Relaxed structures: Fddd Sc2Se3(001) on Fm-3m CdF2(110)

1 cell of Sc2Se3(001) on 2 of CdF2(110), with [1-10] along [1-1-2]; the film is strained by −0.8% and −1.1% in the plane and +0.6% along its normal. The learned potential PET-MAD placed the film on the substrate, for up to three pairs of terminations. DFT then relaxed up to 6 Å on each side of the interface, with the rest of the substrate held and the rest of the film rigid, and the same atoms of each slab alone.

The interface (20 Cd, 40 F, 16 Sc and 24 Se atoms), relaxed in r2SCAN+rVV10:
100
Lattice="3.8031 5.3784 0 -3.8031 5.3784 0 0 0 53.76" pbc="T T F"
F 0.003 1.417 6.51
F -0.002 3.964 6.503
F 0.003 6.795 6.51
F -0.002 9.342 6.503
Cd -1.9 2.69 6.7
Cd 1.903 2.69 6.7
Cd -0.001 5.378 8.351
Cd 3.802 5.378 8.351
F -1.903 4.059 8.486
F 1.9 4.059 8.486
F -1.901 6.697 8.482
F 1.902 6.697 8.482
F -0.001 1.342 10.331
F -0.002 4.034 10.331
F -0.001 6.721 10.331
F -0.002 9.412 10.331
Cd 1.901 2.689 10.367
Cd 1.901 8.067 10.367
Cd 0 0 12.232
F -1.902 4.034 12.232
F 1.902 4.034 12.232
Cd 0 5.378 12.232
F -1.902 6.723 12.232
F 1.902 6.723 12.232
F 0 1.345 14.134
Cd -1.902 2.689 14.134
Cd 1.902 2.689 14.134
F 0 4.034 14.134
F 0 6.723 14.134
F 0 9.412 14.134
Cd 0 0 16.035
F -1.902 4.034 16.035
F 1.902 4.034 16.035
Cd 0 5.378 16.035
F -1.902 6.723 16.035
F 1.902 6.723 16.035
F 0 1.345 17.937
Cd -1.902 2.689 17.937
Cd 1.902 2.689 17.937
F 0 4.034 17.937
F 0 6.723 17.937
F 0 9.412 17.937
Cd -0.006 5.386 19.824
Cd 3.799 5.379 19.826
F -1.919 6.699 19.767
F 1.906 6.699 19.77
F -1.852 4.015 19.933
F 1.846 4.019 19.924
F -0.012 1.442 21.587
F -0.015 6.768 21.555
Cd 1.847 8.038 21.774
Cd -1.866 8.05 21.751
F -0.003 9.463 21.808
F -0.005 3.979 22.133
F 1.809 6.444 23.301
F -1.855 6.512 23.313
Cd -0.012 0.196 23.552
Cd -0.061 5.329 23.813
F -2.357 3.796 24.318
F 2.552 3.742 24.365
Sc 0.101 8.92 25.861
Se 0.085 0.895 26.109
Se 0.073 6.249 26.147
Se -1.855 3.529 27.909
Se 2.026 3.509 27.899
Sc -1.854 6.199 27.989
Sc 2.012 6.192 27.975
Se 0.09 6.215 29.85
Sc 0.075 8.887 29.842
Se 0.074 0.817 29.877
Se -1.854 3.507 31.82
Se 1.988 3.524 31.819
Sc 1.97 6.203 31.796
Se 0.057 0.825 33.719
Sc 0.068 3.514 33.701
Se 0.083 6.201 33.719
Sc 0.066 8.892 33.738
Se -1.816 3.51 35.621
Se 1.948 3.522 35.62
Sc 1.972 6.206 35.641
Se 0.045 0.835 37.603
Sc 0.07 3.516 37.579
Se 0.089 6.198 37.603
Se -1.819 3.513 39.503
Se 1.959 3.513 39.502
Sc -1.835 6.202 39.482
Sc 1.969 6.202 39.524
Se 0.086 0.834 41.404
Sc 0.069 3.514 41.424
Se 0.046 6.196 41.402
Sc -1.834 6.204 43.286
Se -1.819 3.536 43.378
Se 1.955 3.494 43.377
Se 0.003 0.815 45.19
Se 0.13 6.214 45.191
Sc 0.064 3.516 45.342
Sc 0.066 8.895 45.341
Sc -1.835 6.208 46.839
Se 1.975 3.364 47.22
Se -1.842 3.668 47.219

The strained slab of Fddd Sc2Se3(001) alone (16 Sc and 24 Se atoms), relaxed in r2SCAN+rVV10:
40
Lattice="3.8031 5.3784 0 -3.8031 5.3784 0 0 0 34.56" pbc="T T F"
Se 0.051 0.697 6.669
Se 0.033 6.381 6.67
Sc 0.042 8.918 7.023
Sc 1.944 6.228 8.547
Sc -1.858 6.228 8.55
Se -1.811 3.55 8.687
Se 1.895 3.528 8.686
Se 0.022 0.833 10.504
Se 0.062 6.245 10.504
Sc 0.042 8.917 10.603
Se -1.88 3.53 12.487
Se 1.962 3.548 12.486
Sc 1.944 6.227 12.463
Se 0.031 0.849 14.386
Sc 0.042 3.537 14.367
Se 0.057 6.225 14.386
Sc 0.04 8.916 14.405
Se -1.842 3.533 16.288
Se 1.922 3.546 16.287
Sc 1.946 6.229 16.308
Sc 0.044 3.539 18.246
Se 0.019 0.858 18.27
Se 0.063 6.222 18.27
Sc -1.861 6.226 20.149
Se -1.845 3.536 20.169
Se 1.933 3.537 20.169
Sc 1.943 6.226 20.191
Se 0.06 0.858 22.071
Sc 0.043 3.537 22.091
Se 0.02 6.219 22.069
Se 1.929 3.518 24.044
Se -1.845 3.56 24.045
Sc -1.86 6.227 23.953
Se -0.023 0.838 25.857
Se 0.104 6.238 25.858
Sc 0.038 3.54 26.009
Sc 0.04 8.919 26.007
Sc -1.861 6.231 27.506
Se 1.949 3.387 27.887
Se -1.868 3.691 27.886
